Relaxed structures: F-43m NbRuSb(110) on F-43m TiNiSn(110)

1 cell of NbRuSb(110) on 1 of TiNiSn(110), with [1-10] along [1-10]; the film is strained by −4.2% and −4.2% in the plane and +4.3% along its normal. The learned potential PET-MAD placed the film on the substrate, for up to three pairs of terminations. DFT then relaxed up to 6 Å on each side of the interface, with the rest of the substrate held and the rest of the film rigid, and the same atoms of each slab alone.

The strained slab of F-43m NbRuSb(110) alone (11 Nb, 11 Ru and 11 Sb atoms), relaxed in r2SCAN+rVV10:
33
Lattice="4.1671 0 0 0 5.8931 0 0 0 38.4" pbc="T T F"
Sb 2.084 5.64 7.623
Ru 0.001 1.426 8.04
Nb 2.084 2.869 8.057
Nb 0.001 0.013 10.091
Ru 2.084 4.397 10.125
Sb 0.001 2.891 10.206
Ru 0.001 1.469 12.419
Nb 2.085 2.934 12.423
Sb 2.085 5.807 12.391
Sb 0.001 2.861 14.669
Ru 2.084 4.415 14.667
Nb 0.002 5.874 14.665
Ru 0.001 1.468 16.935
Nb 2.085 2.928 16.932
Sb 2.084 5.807 16.936
Sb 0.001 2.861 19.203
Ru 2.084 4.415 19.202
Nb 0.002 5.874 19.199
Ru 0.001 1.468 21.469
Nb 2.085 2.928 21.466
Sb 2.084 5.807 21.47
Sb 0.001 2.861 23.738
Ru 2.084 4.415 23.736
Nb 0.002 5.874 23.734
Ru 4.166 1.462 25.977
Nb 2.084 2.92 25.971
Sb 2.083 5.801 26.016
Sb 4.165 2.858 28.209
Ru 2.081 4.379 28.252
Nb 4.167 5.866 28.31
Ru 0 1.454 30.391
Nb 2.082 2.873 30.386
Sb 2.083 5.697 30.702
